Relaxed structures from a DFT study of an adlayer of atomic Br on Si-terminated Mo3Si(110)

They can include metastable forms and reference structures, such as a clean host or a free molecule. Learned potentials proposed many of the starting structures, and made any amorphous part.

A slab (Br16Mo48Si24), relaxed in rev-vdW-DF2 with the first 32 atoms held:
88
Lattice="11.9807 0 0 -3.9936 11.2955 0 0 0 22.5" pbc="T T F"
Si 5.99 0 6
Si 9.984 1.412 6
Si 1.997 2.824 6
Si 5.99 4.236 6
Si -1.997 5.648 6
Si 1.997 7.06 6
Si 5.99 8.472 6
Si -1.997 9.884 6
Mo 0.499 0.706 6.865
Mo 3.494 0.706 6.865
Mo -0.499 3.53 6.865
Mo 8.486 3.53 6.865
Mo 4.493 6.354 6.865
Mo 7.488 6.354 6.865
Mo 0.499 9.178 6.865
Mo 3.494 9.178 6.865
Mo 7.987 0.706 7.729
Mo 5.99 2.118 7.729
Mo 3.994 3.53 7.729
Mo 1.997 4.942 7.729
Mo 0 6.354 7.729
Mo -1.997 7.766 7.729
Mo 7.987 9.178 7.729
Mo 5.99 10.589 7.729
Mo 1.498 2.118 8.594
Mo 10.483 2.118 8.594
Mo 6.489 4.942 8.594
Mo 9.485 4.942 8.594
Mo 2.496 7.766 8.594
Mo 5.491 7.766 8.594
Mo -1.498 10.589 8.594
Mo 1.498 10.589 8.594
Si 0.016 0.023 9.439
Si 3.989 1.404 9.447
Si 8.003 2.847 9.438
Si -0.005 4.229 9.447
Si 4.01 5.671 9.439
Si 7.982 7.052 9.447
Si 0.016 8.494 9.439
Si 3.988 9.877 9.446
Mo 9.432 0.632 10.286
Mo 6.537 0.773 10.292
Mo 5.439 3.456 10.285
Mo 2.542 3.595 10.291
Mo 1.445 6.279 10.287
Mo -1.452 6.419 10.292
Mo -2.549 9.103 10.286
Mo 6.536 9.243 10.292
Mo 1.999 0.759 11.165
Mo 0.048 2.138 11.165
Mo 9.986 3.581 11.165
Mo 8.035 4.962 11.165
Mo 5.992 6.407 11.166
Mo 4.042 7.786 11.166
Mo 2 9.23 11.165
Mo 0.049 10.61 11.165
Mo 7.584 2.253 12.045
Mo 3.589 5.078 12.046
Mo -0.404 7.901 12.046
Mo 7.584 10.725 12.045
Mo 4.377 1.953 12.19
Mo 0.383 4.777 12.19
Mo 8.369 7.601 12.19
Mo 4.376 10.425 12.191
Si 9.805 1.161 12.667
Si 5.811 3.984 12.666
Si 1.818 6.807 12.669
Si -2.175 9.631 12.667
Si 6.105 0.162 12.84
Si 2.112 2.987 12.839
Si -1.881 5.811 12.84
Si 6.105 8.634 12.84
Br 3.051 0.079 13.656
Br -0.943 2.903 13.657
Br 7.045 5.726 13.656
Br 3.051 8.551 13.657
Br 7.913 2.717 14.542
Br 3.919 5.542 14.542
Br -0.075 8.366 14.542
Br 7.912 11.19 14.542
Br 4.878 2.663 14.63
Br 0.884 5.486 14.63
Br 8.871 8.31 14.63
Br 4.877 11.133 14.63
Br 1.782 2.519 15.225
Br 9.768 5.343 15.224
Br 5.775 8.167 15.225
Br 1.781 10.991 15.225

A slab (Br16Mo48Si24), relaxed in rev-vdW-DF2 with the first 32 atoms held:
88
Lattice="11.9807 0 0 -3.9936 11.2955 0 0 0 22.5" pbc="T T F"
Si 5.99 0 6
Si 9.984 1.412 6
Si 1.997 2.824 6
Si 5.99 4.236 6
Si -1.997 5.648 6
Si 1.997 7.06 6
Si 5.99 8.472 6
Si -1.997 9.884 6
Mo 0.499 0.706 6.865
Mo 3.494 0.706 6.865
Mo -0.499 3.53 6.865
Mo 8.486 3.53 6.865
Mo 4.493 6.354 6.865
Mo 7.488 6.354 6.865
Mo 0.499 9.178 6.865
Mo 3.494 9.178 6.865
Mo 7.987 0.706 7.729
Mo 5.99 2.118 7.729
Mo 3.994 3.53 7.729
Mo 1.997 4.942 7.729
Mo 0 6.354 7.729
Mo -1.997 7.766 7.729
Mo 7.987 9.178 7.729
Mo 5.99 10.589 7.729
Mo 1.498 2.118 8.594
Mo 10.483 2.118 8.594
Mo 6.489 4.942 8.594
Mo 9.485 4.942 8.594
Mo 2.496 7.766 8.594
Mo 5.491 7.766 8.594
Mo -1.498 10.589 8.594
Mo 1.498 10.589 8.594
Si 0.016 0.015 9.442
Si 3.997 1.396 9.449
Si 7.996 2.844 9.442
Si 0.017 4.26 9.441
Si 4.018 5.665 9.428
Si 7.971 7.057 9.449
Si 0.008 8.5 9.428
Si 3.992 9.881 9.452
Mo 9.441 0.643 10.287
Mo 6.545 0.765 10.3
Mo 5.432 3.459 10.301
Mo 2.553 3.592 10.276
Mo -1.458 6.428 10.276
Mo -2.543 9.098 10.301
Mo 6.527 9.249 10.3
Mo 1.482 6.331 10.415
Mo 0.047 2.141 11.142
Mo 9.99 3.582 11.142
Mo 4.042 7.743 11.097
Mo 1.959 9.216 11.097
Mo 1.995 0.744 11.163
Mo 8.024 4.953 11.163
Mo 6.005 6.409 11.181
Mo 0.047 10.622 11.181
Mo 3.513 5.062 12.006
Mo -0.392 7.823 12.006
Mo 7.571 2.252 12.057
Mo 0.451 4.874 12.092
Mo 7.587 10.712 12.057
Mo 4.346 1.97 12.202
Mo 8.396 7.578 12.202
Mo 4.353 10.391 12.206
Si 9.759 1.094 12.714
Si 5.77 4.036 12.678
Si -2.112 9.609 12.678
Si 6.081 0.16 12.838
Si 2.06 2.967 12.783
Si -1.883 5.755 12.783
Si 6.111 8.61 12.838
Br 3.011 8.495 13.309
Br -0.959 2.879 13.515
Br 3.029 0.082 13.749
Br 7.055 5.707 13.75
Br 7.929 2.688 14.559
Si 0.944 5.57 14.603
Br 3.353 5.68 14.58
Br 0.244 7.878 14.579
Br 4.834 11.071 14.65
Br 7.879 11.196 14.559
Br 4.835 2.795 14.661
Br 9.01 8.314 14.661
Br 1.646 2.702 15.161
Br 9.986 5.277 15.161
Br 5.703 8.101 15.172
Br 1.744 10.901 15.172
Br 0.924 5.543 16.91

A slab (Br16Mo48Si24), relaxed in rev-vdW-DF2 with the first 32 atoms held:
88
Lattice="11.9807 0 0 -3.9936 11.2955 0 0 0 22.5" pbc="T T F"
Si 5.99 0 6
Si 9.984 1.412 6
Si 1.997 2.824 6
Si 5.99 4.236 6
Si -1.997 5.648 6
Si 1.997 7.06 6
Si 5.99 8.472 6
Si -1.997 9.884 6
Mo 0.499 0.706 6.865
Mo 3.494 0.706 6.865
Mo -0.499 3.53 6.865
Mo 8.486 3.53 6.865
Mo 4.493 6.354 6.865
Mo 7.488 6.354 6.865
Mo 0.499 9.178 6.865
Mo 3.494 9.178 6.865
Mo 7.987 0.706 7.729
Mo 5.99 2.118 7.729
Mo 3.994 3.53 7.729
Mo 1.997 4.942 7.729
Mo 0 6.354 7.729
Mo -1.997 7.766 7.729
Mo 7.987 9.178 7.729
Mo 5.99 10.589 7.729
Mo 1.498 2.118 8.594
Mo 10.483 2.118 8.594
Mo 6.489 4.942 8.594
Mo 9.485 4.942 8.594
Mo 2.496 7.766 8.594
Mo 5.491 7.766 8.594
Mo -1.498 10.589 8.594
Mo 1.498 10.589 8.594
Si 0.015 0.024 9.44
Si 3.988 1.404 9.449
Si 8.004 2.847 9.438
Si -0.005 4.228 9.446
Si 4.009 5.671 9.438
Si 7.982 7.052 9.448
Si 0.017 8.494 9.44
Si 3.988 9.876 9.446
Mo 9.432 0.631 10.287
Mo 6.535 0.772 10.291
Mo 5.439 3.457 10.284
Mo 2.543 3.595 10.291
Mo 1.444 6.28 10.287
Mo -1.453 6.421 10.292
Mo -2.55 9.103 10.284
Mo 6.538 9.242 10.292
Mo 1.999 0.758 11.168
Mo 0.048 2.137 11.167
Mo 9.987 3.583 11.164
Mo 8.036 4.962 11.167
Mo 5.993 6.407 11.166
Mo 4.042 7.786 11.164
Mo 1.998 9.23 11.167
Mo 0.048 10.609 11.168
Mo 7.585 2.254 12.043
Mo 3.591 5.079 12.043
Mo -0.406 7.9 12.047
Mo 7.584 10.722 12.047
Mo 4.379 1.957 12.19
Mo 0.382 4.777 12.187
Mo 8.368 7.598 12.197
Mo 4.377 10.424 12.187
Si 9.806 1.161 12.666
Si 5.814 3.988 12.665
Si 1.819 6.809 12.666
Si -2.18 9.625 12.667
Si 6.107 0.166 12.838
Si 2.115 2.989 12.838
Si -1.882 5.809 12.841
Si 6.104 8.633 12.841
Br 3.053 0.078 13.648
Br -0.935 2.898 13.657
Br 7.046 5.725 13.666
Br 3.047 8.554 13.657
Br 7.914 2.718 14.539
Br 3.92 5.543 14.539
Br -0.078 8.369 14.545
Br 7.919 11.186 14.545
Br 4.881 2.666 14.63
Br 0.886 5.489 14.625
Br 8.866 8.3 14.639
Br 4.882 11.135 14.625
Br 1.786 2.522 15.223
Br 9.777 5.336 15.229
Br 5.768 8.171 15.229
Br 1.784 10.995 15.223

A slab (Mo48Si24), relaxed in rev-vdW-DF2 with the first 32 atoms held:
72
Lattice="11.9807 0 0 -3.9936 11.2955 0 0 0 22.5" pbc="T T F"
Si 5.99 0 6
Si 9.984 1.412 6
Si 1.997 2.824 6
Si 5.99 4.236 6
Si -1.997 5.648 6
Si 1.997 7.06 6
Si 5.99 8.472 6
Si -1.997 9.884 6
Mo 0.499 0.706 6.865
Mo 3.494 0.706 6.865
Mo -0.499 3.53 6.865
Mo 8.486 3.53 6.865
Mo 4.493 6.354 6.865
Mo 7.488 6.354 6.865
Mo 0.499 9.178 6.865
Mo 3.494 9.178 6.865
Mo 7.987 0.706 7.729
Mo 5.99 2.118 7.729
Mo 3.994 3.53 7.729
Mo 1.997 4.942 7.729
Mo 0 6.354 7.729
Mo -1.997 7.766 7.729
Mo 7.987 9.178 7.729
Mo 5.99 10.589 7.729
Mo 1.498 2.118 8.594
Mo 10.483 2.118 8.594
Mo 6.489 4.942 8.594
Mo 9.485 4.942 8.594
Mo 2.496 7.766 8.594
Mo 5.491 7.766 8.594
Mo -1.498 10.589 8.594
Mo 1.498 10.589 8.594
Si 0.009 0.014 9.438
Si 3.984 1.398 9.438
Si 7.997 2.838 9.437
Si -0.01 4.222 9.437
Si 4.003 5.661 9.438
Si 7.977 7.046 9.437
Si 0.01 8.485 9.437
Si 3.984 9.87 9.438
Mo 9.425 0.621 10.317
Mo 6.55 0.791 10.317
Mo 5.431 3.445 10.317
Mo 2.556 3.615 10.317
Mo 1.437 6.269 10.317
Mo -1.437 6.439 10.317
Mo -2.556 9.092 10.317
Mo 6.55 9.262 10.317
Mo 1.997 0.706 11.162
Mo 0 2.118 11.162
Mo 9.984 3.53 11.162
Mo 7.987 4.942 11.162
Mo 5.991 6.354 11.162
Mo 3.994 7.765 11.162
Mo 1.997 9.178 11.162
Mo 0 10.589 11.162
Mo 4.447 2.053 12.104
Mo 7.534 2.183 12.104
Mo 0.453 4.877 12.104
Mo 3.54 5.007 12.104
Mo 8.441 7.701 12.104
Mo -0.453 7.831 12.104
Mo 4.447 10.525 12.104
Mo 7.533 10.654 12.104
Si 6.035 0.064 12.687
Si 9.939 1.348 12.687
Si 2.042 2.888 12.687
Si 5.945 4.172 12.687
Si -1.952 5.712 12.687
Si 1.952 6.996 12.687
Si 6.035 8.536 12.687
Si -2.042 9.82 12.687
